Relaxed structures: R-3m YOF(0001) on P-1 CaGe2O5(100)

6 cells of YOF(0001) on 2 of CaGe2O5(100), with [1-210] along [011]; the film is strained by +1.1% and −2.8% in the plane and +1.0% along its normal. The learned potential PET-MAD placed the film on the substrate, for up to three pairs of terminations. DFT then relaxed up to 6 Å on each side of the interface, with the rest of the substrate held and the rest of the film rigid, and the same atoms of each slab alone.

The interface (16 Ca, 36 F, 32 Ge, 116 O and 36 Y atoms), relaxed in r2SCAN+rVV10:
236
Lattice="3.7612 6.6269 0 -7.2902 6.6269 0 0 0 53.76" pbc="T T F"
O -4.852 7.55 7.204
O 0.673 7.55 7.204
Ca -5.427 9.427 8.273
Ca 0.099 9.427 8.273
O -3.125 5.212 8.369
O 2.4 5.212 8.369
Ge -4.526 6.35 8.366
Ge 1 6.35 8.366
O -0.25 5.152 8.698
O -2.014 11.779 8.698
O -1.782 3.255 9.405
O -3.547 9.882 9.405
Ge -1.801 5.146 9.696
Ge -3.566 11.773 9.696
O -4.308 7.451 9.792
O 1.218 7.451 9.792
O 0.03 0.379 10.014
O -1.734 7.006 10.014
Ge -1.046 1.817 10.166
Ge -2.81 8.444 10.166
O 0.679 2.688 10.363
O -1.085 9.315 10.363
O -3.174 4.961 11.139
O 2.352 4.961 11.139
Ge 0.857 4.089 11.433
O -0.604 5.053 11.383
Ge -0.908 10.716 11.433
O -2.369 11.68 11.383
Ca -5.608 7.415 11.604
Ca -0.083 7.415 11.604
O -1.591 2.134 11.872
O -3.356 8.761 11.872
O 1.178 3.321 13.025
O -0.586 9.948 13.025
Ca -2.13 4.497 13.215
Ca -3.894 11.124 13.215
Ge -1.21 1.302 13.355
O -7.063 6.933 13.404
O -1.537 6.933 13.404
Ge -2.975 7.929 13.355
O -4.381 6.919 13.616
O 1.144 6.919 13.616
O -1.073 2.617 14.509
O -2.838 9.244 14.509
O -0.343 5.02 14.551
O -2.108 11.647 14.551
Ge 0.59 3.497 14.892
Ge -5.818 6.811 14.892
Ge -0.292 6.81 14.892
Ge -1.175 10.124 14.892
O -5.767 8.601 15.233
O -0.241 8.601 15.233
O -3.272 4.377 15.276
O 2.253 4.377 15.276
O 0.035 0.075 16.169
O -1.729 6.702 16.169
Ge -3.136 5.692 16.43
Ge 2.39 5.692 16.43
O -4.573 6.688 16.38
O 0.953 6.688 16.38
Ca -2.216 2.497 16.569
Ca -3.981 9.124 16.569
O 0.001 3.673 16.76
O -1.763 10.3 16.76
O -2.762 4.886 17.958
O 2.764 4.886 17.958
Ca -6.07 6.062 18.148
Ca -0.544 6.062 18.148
Ge 0.376 2.867 18.288
O -5.477 8.498 18.337
O 0.048 8.498 18.337
Ge -1.389 9.494 18.288
O -1.031 1.857 18.548
O -2.796 8.484 18.548
O 0.512 4.182 19.442
O -1.252 10.809 19.442
O -4.284 6.585 19.485
O 1.242 6.585 19.485
Ge -3.35 5.062 19.825
Ge 2.176 5.062 19.825
Ge -4.232 8.375 19.825
Ge 1.293 8.375 19.825
O -2.417 3.539 20.166
O -1.687 5.942 20.209
O -4.181 10.166 20.166
O -3.451 12.569 20.209
O -5.669 8.267 21.102
O -0.143 8.267 21.102
O -1.223 1.626 21.313
O -2.987 8.253 21.313
Ge 0.214 0.63 21.363
Ge -1.55 7.257 21.363
Ca -0.63 4.062 21.502
Ca -2.395 10.689 21.502
O -3.939 5.193 21.726
O 1.59 5.19 21.696
O -6.682 6.407 22.839
O -1.173 6.439 22.857
Ca -4.421 7.692 23.106
Ca 1.076 7.727 23.125
O -2.156 3.473 23.327
Ge -3.625 4.44 23.324
Ge 1.914 4.418 23.27
O -3.922 10.077 23.353
O 0.414 3.557 23.545
O -1.35 10.175 23.593
O 2.099 5.829 24.322
O -3.453 5.833 24.392
Ge -7.228 6.696 24.552
Ge -1.739 6.694 24.575
O -1.015 1.512 24.693
O -2.79 8.143 24.7
O -5.727 7.7 24.924
Ge -0.977 3.398 24.964
O -0.216 7.671 24.996
Ge -2.727 9.989 25.02
O -0.955 5.269 25.273
O -2.751 11.873 25.31
O -2.509 3.391 25.965
O -4.258 9.924 26.069
O 0.336 3.379 26.267
Ge -5.618 8.845 26.301
Ge 0.032 8.837 26.34
Ca 0.968 5.71 26.4
O -1.421 9.886 26.365
Ca -4.763 5.677 26.722
O -5.701 7.662 27.548
O 0.595 7.687 27.51
F -3.12 5.578 28.35
F 1.203 5.261 28.583
F -2.372 11.929 28.651
F -0.744 2.467 28.867
F -4.178 9.171 28.944
F -0.795 9.195 29
Y 1.139 8.003 29.746
Y -6.187 7.964 29.781
Y -0.667 4.534 29.931
Y -4.425 4.616 30.034
Y -2.535 8.018 29.987
Y -4.281 11.208 29.956
O -0.72 6.734 30.337
O 2.992 6.787 30.342
O -2.553 3.539 30.482
O 1.144 3.46 30.526
O -4.374 6.819 30.487
O -2.489 10.145 30.669
O 1.131 7.951 32.111
O -0.706 4.625 32.175
O -6.231 7.936 32.188
O -2.509 7.939 32.208
O -4.351 11.291 32.218
O -4.388 4.654 32.272
Y -0.677 6.808 32.728
Y 2.973 6.844 32.703
Y -2.564 3.499 32.769
Y 1.115 3.488 32.774
Y -4.391 6.84 32.775
Y -2.496 10.16 32.843
F -0.765 2.415 33.822
F -6.248 5.744 33.838
F -2.519 5.736 33.831
F 1.121 5.755 33.826
F -4.351 9.043 33.833
F -0.651 9.032 33.832
F -2.591 3.57 35.187
F 1.092 3.57 35.187
F -4.395 6.883 35.187
F -0.711 6.883 35.187
F 2.973 6.883 35.187
F -2.514 10.196 35.187
Y -0.76 2.462 36.252
Y -6.247 5.776 36.252
Y -2.563 5.776 36.252
Y 1.121 5.776 36.252
Y -4.366 9.089 36.252
Y -0.682 9.089 36.252
O -4.412 4.651 36.821
O -0.728 4.651 36.821
O -6.215 7.965 36.821
O -2.531 7.965 36.821
O 1.153 7.965 36.821
O -4.334 11.278 36.821
O -0.763 2.468 38.54
O -6.25 5.782 38.54
O -2.566 5.782 38.54
O 1.117 5.782 38.54
O -4.37 9.095 38.54
O -0.686 9.095 38.54
Y -4.414 4.657 39.11
Y -0.73 4.657 39.11
Y -6.217 7.97 39.11
Y -2.534 7.97 39.11
Y 1.15 7.97 39.11
Y -4.337 11.284 39.11
F -2.584 3.55 40.174
F 1.1 3.55 40.174
F -4.387 6.863 40.174
F -0.704 6.863 40.174
F 2.98 6.863 40.174
F -2.507 10.177 40.174
F -4.42 4.674 41.526
F -0.737 4.674 41.526
F -6.224 7.988 41.526
F -2.54 7.988 41.526
F 1.144 7.988 41.526
F -4.343 11.301 41.526
Y -2.594 3.585 42.603
Y 1.09 3.585 42.603
Y -4.397 6.898 42.603
Y -0.713 6.898 42.603
Y 2.971 6.898 42.603
Y -2.516 10.212 42.603
O -0.758 2.459 43.175
O -6.245 5.772 43.175
O -2.561 5.772 43.175
O 1.123 5.772 43.175
O -4.364 9.086 43.175
O -0.681 9.086 43.175
O -2.604 3.61 44.862
O 1.079 3.61 44.862
O -4.407 6.923 44.862
O -0.724 6.923 44.862
O 2.96 6.923 44.862
O -2.527 10.237 44.862
Y -0.766 2.478 45.444
Y -6.253 5.792 45.444
Y -2.57 5.792 45.444
Y 1.114 5.792 45.444
Y -4.373 9.105 45.444
Y -0.689 9.105 45.444
F -4.433 4.722 46.528
F -0.749 4.722 46.528
F -6.236 8.036 46.528
F -2.552 8.036 46.528
F 1.132 8.036 46.528
F -4.355 11.349 46.528

The strained slab of R-3m YOF(0001) alone (36 F, 36 O and 36 Y atoms), relaxed in r2SCAN+rVV10:
108
Lattice="3.7612 6.6269 0 -7.2902 6.6269 0 0 0 30.72" pbc="T T F"
F -0.753 2.359 6.527
F -6.24 5.672 6.527
F -2.556 5.674 6.527
F 1.128 5.672 6.527
F -4.359 8.986 6.527
F -0.676 8.986 6.527
Y -4.418 4.607 7.611
Y -0.733 4.607 7.611
Y -6.221 7.92 7.611
Y -2.536 7.92 7.611
Y 1.147 7.92 7.611
Y -4.34 11.233 7.611
O -2.581 3.475 8.187
O 1.103 3.474 8.187
O -4.384 6.788 8.187
O -0.699 6.788 8.187
O 2.984 6.788 8.187
O -2.503 10.101 8.187
O -4.425 4.626 9.874
O -0.741 4.626 9.874
O -6.228 7.94 9.874
O -2.544 7.939 9.874
O 1.14 7.94 9.874
O -4.348 11.253 9.874
Y -2.589 3.5 10.449
Y 1.095 3.499 10.449
Y -4.392 6.813 10.449
Y -0.709 6.813 10.449
Y 2.975 6.813 10.449
Y -2.512 10.126 10.449
F -0.762 2.408 11.514
F -6.249 5.722 11.514
F -2.565 5.722 11.514
F 1.119 5.722 11.514
F -4.368 9.035 11.514
F -0.685 9.035 11.514
F -2.607 3.559 12.878
F 1.076 3.559 12.878
F -4.41 6.872 12.878
F -0.727 6.872 12.878
F 2.957 6.872 12.878
F -2.53 10.185 12.878
Y -0.776 2.451 13.943
Y -6.263 5.765 13.943
Y -2.579 5.765 13.943
Y 1.105 5.765 13.943
Y -4.382 9.078 13.943
Y -0.698 9.078 13.943
O -4.427 4.64 14.512
O -0.743 4.64 14.512
O -6.23 7.954 14.512
O -2.547 7.954 14.512
O 1.137 7.954 14.512
O -4.35 11.267 14.512
O -0.779 2.457 16.231
O -6.266 5.771 16.231
O -2.582 5.771 16.231
O 1.102 5.771 16.231
O -4.385 9.084 16.231
O -0.701 9.084 16.231
Y -4.43 4.646 16.801
Y -0.746 4.646 16.801
Y -6.233 7.959 16.801
Y -2.549 7.959 16.801
Y 1.134 7.959 16.801
Y -4.353 11.272 16.801
F -2.6 3.539 17.865
F 1.084 3.539 17.865
F -4.403 6.852 17.865
F -0.719 6.852 17.865
F 2.964 6.852 17.865
F -2.523 10.166 17.865
F -4.436 4.663 19.218
F -0.752 4.663 19.218
F -6.24 7.976 19.218
F -2.556 7.976 19.218
F 1.128 7.976 19.218
F -4.359 11.29 19.218
Y -2.609 3.574 20.294
Y 1.074 3.574 20.294
Y -4.413 6.887 20.294
Y -0.729 6.887 20.294
Y 2.955 6.887 20.294
Y -2.532 10.201 20.294
O -0.774 2.448 20.866
O -6.261 5.761 20.866
O -2.577 5.761 20.866
O 1.107 5.761 20.866
O -4.38 9.075 20.866
O -0.696 9.075 20.866
O -2.62 3.599 22.553
O 1.064 3.599 22.553
O -4.423 6.912 22.553
O -0.739 6.912 22.553
O 2.944 6.912 22.553
O -2.543 10.225 22.553
Y -0.782 2.467 23.136
Y -6.269 5.781 23.136
Y -2.585 5.781 23.136
Y 1.098 5.781 23.136
Y -4.389 9.094 23.136
Y -0.705 9.094 23.136
F -4.448 4.711 24.219
F -0.765 4.711 24.219
F -6.252 8.024 24.219
F -2.568 8.024 24.219
F 1.116 8.024 24.219
F -4.371 11.338 24.219

The interface (16 Ca, 36 F, 32 Ge, 116 O and 36 Y atoms), relaxed in r2SCAN+rVV10:
236
Lattice="3.7612 6.6269 0 -7.2902 6.6269 0 0 0 51.84" pbc="T T F"
O 1.32 3.694 6.5
O -0.444 10.321 6.5
O -1.448 3.582 6.831
O -3.212 10.208 6.831
Ge 0.008 4.229 7.451
Ge -1.756 10.856 7.451
Ge -2.937 3.424 7.73
O -4.936 8.275 7.66
O 0.59 8.275 7.66
Ge -4.701 10.05 7.73
O -5.77 5.9 7.844
O -0.245 5.9 7.844
O -3.271 5.273 8.343
O 2.255 5.273 8.343
Ge -4.257 6.819 8.368
Ge 1.269 6.819 8.368
O -0.832 0.945 8.801
O -2.596 7.571 8.801
O 0.349 3.546 9.172
O -1.416 10.173 9.172
O -2.307 3.349 9.591
O -4.071 9.976 9.591
Ge -0.845 2.384 9.74
Ge -2.61 9.01 9.74
Ca -1.563 5.775 9.782
Ca -3.328 12.402 9.782
O -4.933 7.083 10.108
O 0.593 7.083 10.108
O -0.332 1.865 11.33
O -2.097 8.492 11.33
Ca -5.498 9.605 11.424
Ca 0.028 9.605 11.424
O -3.116 5.357 11.64
O 2.409 5.357 11.64
Ge -4.558 6.347 11.652
Ge 0.968 6.347 11.652
O -0.441 5.354 11.874
O -2.206 11.981 11.874
O -1.929 3.455 12.81
O -4.423 7.679 12.768
O 1.102 7.679 12.768
O -3.694 10.082 12.81
Ge -0.996 1.932 13.151
Ge -1.878 5.246 13.151
Ge -2.76 8.559 13.151
Ge -3.642 11.872 13.151
O -0.062 0.409 13.492
O 0.668 2.812 13.535
O -1.827 7.036 13.492
O -1.097 9.439 13.535
O -3.315 5.137 14.428
O 2.211 5.137 14.428
O -0.633 5.123 14.639
O -2.398 11.75 14.639
Ge 0.804 4.127 14.689
Ge -0.96 10.754 14.689
Ca -5.566 7.559 14.828
Ca -0.041 7.559 14.828
O -1.584 2.108 15.018
O -3.349 8.735 15.018
O 1.178 3.321 16.217
O -0.586 9.948 16.217
Ca -2.13 4.497 16.407
Ca -3.894 11.124 16.407
Ge -1.21 1.302 16.547
Ge -2.975 7.929 16.547
O -7.063 6.933 16.596
O -1.537 6.933 16.596
O -4.381 6.919 16.807
O 1.144 6.919 16.807
O -1.073 2.617 17.701
O -0.343 5.02 17.743
O -2.838 9.244 17.701
O -2.108 11.647 17.743
Ge 0.59 3.497 18.084
Ge -5.818 6.811 18.084
Ge -0.292 6.81 18.084
Ge -1.175 10.124 18.084
O -5.767 8.601 18.425
O -0.241 8.601 18.425
O -3.272 4.377 18.468
O 2.253 4.377 18.468
O 0.035 0.075 19.361
O -1.729 6.702 19.361
Ge -3.136 5.692 19.622
Ge 2.39 5.692 19.622
O -4.573 6.688 19.572
O 0.953 6.688 19.572
Ca -2.216 2.497 19.761
Ca -3.981 9.124 19.761
O 0.001 3.673 19.951
O -1.763 10.3 19.951
O -2.772 4.923 21.162
O 2.728 4.934 21.178
Ca -6.062 6.029 21.333
Ca -0.558 6.08 21.39
Ge 0.357 2.859 21.459
O -5.492 8.493 21.537
O 0.072 8.505 21.55
Ge -1.371 9.494 21.469
O -1.03 1.817 21.703
O -2.736 8.416 21.707
O 0.483 4.18 22.582
O -1.259 10.801 22.616
O -4.262 6.615 22.676
O 1.238 6.622 22.926
Ge -4.19 8.378 22.927
Ge 1.343 8.463 22.991
Ge 2.148 4.976 23.095
Ge -3.382 5.071 23.151
O -4.042 10.117 23.23
O -2.322 3.604 23.313
O -3.428 12.576 23.4
O -1.673 6.006 23.471
O -5.524 8.193 24.384
O -0.012 8.367 24.357
Ge 0.289 0.646 24.538
O -1.052 1.788 24.47
Ge -1.356 7.283 24.631
Ca -0.571 4.145 24.745
O -2.786 8.314 24.677
Ca -2.389 10.753 24.66
O 1.611 4.792 24.811
O -4.045 5.135 24.851
Ca 1.406 6.802 25.493
Ca -4.23 7.052 25.82
O -0.797 6.368 26.063
O -3.416 13.083 26.096
F -0.458 3.876 27.379
F -3.903 10.532 27.527
F -2.598 7.523 27.58
F 1.489 7.583 27.567
F -4.118 4.158 27.715
F -5.507 7.576 27.654
Y -0.448 6.366 28.453
Y 3.385 6.374 28.451
Y -2.265 3.042 28.672
Y 1.47 3.064 28.677
Y -2.2 9.682 28.774
Y -4.043 6.348 28.935
O 1.453 5.284 29.044
O -0.367 1.882 29.199
O -2.169 5.229 29.249
O -0.392 8.486 29.198
O -2.179 11.893 29.284
O -4.016 8.573 29.451
O -2.263 3.046 30.901
O 1.397 3.131 30.931
O -0.376 6.374 30.937
O 3.288 6.378 30.933
O -2.151 9.725 31.01
O -4.049 6.354 31.084
Y -0.42 1.92 31.478
Y 1.448 5.303 31.454
Y -0.342 8.535 31.519
Y -2.174 5.231 31.566
Y -4.038 8.618 31.608
Y -2.19 11.894 31.577
F -4.051 4.141 32.617
F -0.406 4.153 32.599
F -5.904 7.508 32.59
F -2.185 7.487 32.605
F 1.484 7.495 32.587
F -4.025 10.799 32.606
F -0.439 2.005 33.962
F -2.242 5.319 33.962
F 1.441 5.319 33.962
F -4.046 8.632 33.962
F -0.362 8.632 33.962
F -2.165 11.945 33.962
Y -4.095 4.211 35.027
Y -0.411 4.211 35.027
Y -5.898 7.525 35.027
Y -2.214 7.525 35.027
Y 1.47 7.525 35.027
Y -4.017 10.838 35.027
O -2.259 3.087 35.596
O 1.425 3.087 35.596
O -4.062 6.4 35.596
O -0.379 6.4 35.596
O 3.305 6.4 35.596
O -2.182 9.714 35.596
O -4.098 4.217 37.315
O -0.414 4.217 37.315
O -5.901 7.531 37.315
O -2.217 7.531 37.315
O 1.467 7.531 37.315
O -4.02 10.844 37.315
Y -2.262 3.092 37.885
Y 1.422 3.092 37.885
Y -4.065 6.406 37.885
Y -0.381 6.406 37.885
Y 3.302 6.406 37.885
Y -2.185 9.719 37.885
F -0.432 1.986 38.949
F -2.235 5.299 38.949
F 1.449 5.299 38.949
F -4.038 8.613 38.949
F -0.355 8.613 38.949
F -2.158 11.926 38.949
F -2.268 3.11 40.302
F 1.416 3.11 40.302
F -4.071 6.423 40.302
F -0.388 6.423 40.302
F 3.296 6.423 40.302
F -2.191 9.737 40.302
Y -0.441 2.02 41.378
Y -2.245 5.334 41.378
Y 1.439 5.334 41.378
Y -4.048 8.647 41.378
Y -0.364 8.647 41.378
Y -2.167 11.961 41.378
O -4.093 4.208 41.95
O -0.409 4.208 41.95
O -5.896 7.521 41.95
O -2.212 7.521 41.95
O 1.472 7.521 41.95
O -4.015 10.835 41.95
O -0.452 2.045 43.638
O -2.255 5.359 43.638
O 1.429 5.359 43.638
O -4.058 8.672 43.638
O -0.375 8.672 43.638
O -2.178 11.986 43.638
Y -4.101 4.228 44.22
Y -0.417 4.228 44.22
Y -5.904 7.541 44.22
Y -2.221 7.541 44.22
Y 1.463 7.541 44.22
Y -4.024 10.854 44.22
F -2.28 3.158 45.303
F 1.403 3.158 45.303
F -4.083 6.471 45.303
F -0.4 6.471 45.303
F 3.284 6.471 45.303
F -2.203 9.785 45.303

The interface (16 Ca, 36 F, 32 Ge, 116 O and 36 Y atoms), relaxed in r2SCAN+rVV10:
236
Lattice="3.7612 6.6269 0 -7.2902 6.6269 0 0 0 51.84" pbc="T T F"
O -5.076 7.299 6.551
O 0.45 7.299 6.551
Ca -0.018 0.134 6.708
Ca -1.783 6.761 6.708
O -0.406 1.965 7.696
O -2.171 8.592 7.696
O -3.233 5.335 7.882
O 2.293 5.335 7.882
Ca -5.516 9.425 7.89
Ca 0.01 9.425 7.89
Ge -4.662 6.372 7.979
Ge 0.864 6.372 7.979
O -0.548 5.337 8.175
O -2.312 11.964 8.175
O -2.039 3.451 9.242
O -4.416 7.626 9.187
O 1.109 7.626 9.187
O -3.804 10.078 9.242
Ge -0.979 1.946 9.437
Ge -2.744 8.573 9.437
Ge -1.903 5.213 9.539
Ge -3.668 11.839 9.539
O -0.048 0.375 9.778
O -1.813 7.002 9.778
O 0.674 2.813 9.931
O -1.091 9.44 9.931
O -3.344 5.176 10.799
O 2.181 5.176 10.799
O -0.642 5.106 11
O -2.407 11.733 11
Ge 0.803 4.128 11.069
Ge -0.962 10.755 11.069
Ca -5.573 7.56 11.199
Ca -0.047 7.56 11.199
O -1.559 2.084 11.38
O -3.324 8.711 11.38
O 1.178 3.321 12.585
O -0.586 9.948 12.585
Ca -2.13 4.497 12.776
Ca -3.894 11.124 12.776
Ge -1.21 1.302 12.915
Ge -2.975 7.929 12.915
O -7.063 6.933 12.965
O -1.537 6.933 12.965
O -4.381 6.919 13.176
O 1.144 6.919 13.176
O -1.073 2.617 14.069
O -0.343 5.02 14.112
O -2.838 9.244 14.069
O -2.108 11.647 14.112
Ge 0.59 3.497 14.453
Ge -5.818 6.811 14.453
Ge -0.292 6.81 14.453
Ge -1.175 10.124 14.453
O -3.272 4.377 14.836
O 2.253 4.377 14.836
O -5.767 8.601 14.794
O -0.241 8.601 14.794
O 0.035 0.075 15.73
O -1.729 6.702 15.73
O -4.573 6.688 15.941
O 0.953 6.688 15.941
Ge -3.136 5.692 15.99
Ge 2.39 5.692 15.99
Ca -2.216 2.497 16.13
Ca -3.981 9.124 16.13
O 0.001 3.673 16.32
O -1.763 10.3 16.32
O -2.762 4.886 17.518
O 2.764 4.886 17.518
Ca -6.07 6.062 17.709
Ca -0.544 6.062 17.709
Ge 0.376 2.867 17.848
Ge -1.389 9.494 17.848
O -5.477 8.498 17.898
O 0.048 8.498 17.898
O -1.031 1.857 18.109
O -2.796 8.484 18.109
O 0.512 4.182 19.002
O -4.284 6.585 19.045
O 1.242 6.585 19.045
O -1.252 10.809 19.002
Ge -3.35 5.062 19.386
Ge 2.176 5.062 19.386
Ge -4.232 8.375 19.386
Ge 1.293 8.375 19.386
O -2.417 3.539 19.727
O -4.181 10.166 19.727
O -1.687 5.942 19.769
O -3.451 12.569 19.769
O -5.677 8.316 20.628
O -0.152 8.306 20.655
Ge 0.226 0.669 20.864
O -1.222 1.651 20.892
Ge -1.544 7.282 20.866
O -2.993 8.251 20.887
Ca -0.674 4.075 21.146
Ca -2.352 10.632 21.074
O -3.976 5.14 21.211
O 1.502 5.166 21.228
O -1.151 6.46 22.373
O -6.67 6.626 22.436
Ca -4.533 7.826 22.714
Ca 1.051 7.825 22.723
Ge -3.665 4.543 22.848
Ge 2.061 4.629 22.798
O -3.818 10.239 22.826
O -2.198 3.557 23.018
O -1.266 10.166 23.23
O 0.838 3.509 23.423
O -3.541 6.006 23.75
O 2.116 6.054 23.779
Ge -1.863 6.731 24.059
O -2.797 8.27 24.092
Ge 0.017 0.171 24.206
O -1.055 1.724 24.293
Ge -2.796 10.146 24.516
O -0.286 7.637 24.55
O -5.806 7.772 24.733
Ge -1.342 3.52 24.804
O -1.194 5.301 24.845
O -2.748 11.949 24.797
Ge 1.376 2.848 25.099
O -4.363 10.043 25.532
Ge -0.354 8.896 25.699
O -2.764 3.313 25.864
O 0.041 3.446 26.034
O -1.789 9.755 26.008
F -0.086 7.969 27.239
F 0.008 1.272 27.498
F 1.909 5.019 27.609
F -3.601 8.118 27.639
F -5.427 5.06 27.714
F -1.831 5.074 27.693
Y 0.018 3.907 28.537
Y -3.548 10.444 28.538
Y -3.637 3.978 28.701
Y -5.475 7.144 28.675
Y 1.985 7.087 28.691
Y -1.832 7.14 28.751
O -1.852 2.686 29.114
O -5.463 9.366 29.135
O 0.069 6.081 29.237
O -1.659 9.335 29.178
O -3.54 12.588 29.298
O -3.63 6.06 29.355
O -3.641 3.883 30.941
O -0.001 3.876 30.861
O -5.485 7.201 30.942
O 1.926 7.179 30.933
O -3.571 10.435 30.87
O -1.781 7.191 30.975
Y -5.447 9.381 31.442
Y -1.811 2.737 31.466
Y 0.063 6.05 31.495
Y -1.737 9.374 31.487
Y -3.546 12.646 31.503
Y -3.64 6.079 31.564
F 1.883 4.943 32.538
F -0.002 1.672 32.558
F -1.786 4.962 32.567
F -3.613 8.287 32.568
F 0.096 8.28 32.555
F -1.732 11.579 32.561
F -1.842 2.799 33.916
F -3.645 6.112 33.916
F 0.038 6.112 33.916
F -5.449 9.426 33.916
F -1.765 9.426 33.916
F -3.568 12.739 33.916
Y -0.011 1.691 34.98
Y -5.498 5.005 34.98
Y -1.814 5.005 34.98
Y 1.87 5.005 34.98
Y -3.617 8.318 34.98
Y 0.067 8.318 34.98
O -3.662 3.88 35.549
O 0.022 3.88 35.549
O -5.465 7.194 35.549
O -1.782 7.194 35.549
O 1.902 7.194 35.549
O -3.585 10.507 35.549
O -0.014 1.697 37.268
O -5.501 5.011 37.268
O -1.817 5.011 37.268
O 1.867 5.011 37.268
O -3.62 8.324 37.268
O 0.064 8.324 37.268
Y -3.665 3.886 37.839
Y 0.019 3.886 37.839
Y -5.468 7.199 37.839
Y -1.784 7.199 37.839
Y 1.899 7.199 37.839
Y -3.588 10.513 37.839
F -1.835 2.779 38.903
F -3.638 6.092 38.903
F 0.046 6.092 38.903
F -5.441 9.406 38.903
F -1.758 9.406 38.903
F -3.561 12.719 38.903
F -3.671 3.903 40.255
F 0.013 3.903 40.255
F -5.474 7.217 40.255
F -1.791 7.217 40.255
F 1.893 7.217 40.255
F -3.594 10.53 40.255
Y -1.844 2.814 41.331
Y -3.648 6.127 41.331
Y 0.036 6.127 41.331
Y -5.451 9.441 41.331
Y -1.767 9.441 41.331
Y -3.57 12.754 41.331
O -0.009 1.688 41.903
O -5.496 5.001 41.903
O -1.812 5.002 41.903
O 1.872 5.001 41.903
O -3.615 8.315 41.903
O 0.069 8.315 41.903
O -1.855 2.839 43.591
O -3.658 6.152 43.591
O 0.026 6.152 43.591
O -5.461 9.466 43.591
O -1.778 9.466 43.591
O -3.581 12.779 43.591
Y -0.017 1.707 44.173
Y -5.504 5.021 44.173
Y -1.821 5.021 44.173
Y 1.863 5.021 44.173
Y -3.624 8.334 44.173
Y 0.06 8.334 44.173
F -3.683 3.951 45.256
F 0 3.951 45.256
F -5.487 7.265 45.256
F -1.803 7.265 45.256
F 1.881 7.265 45.256
F -3.606 10.578 45.256
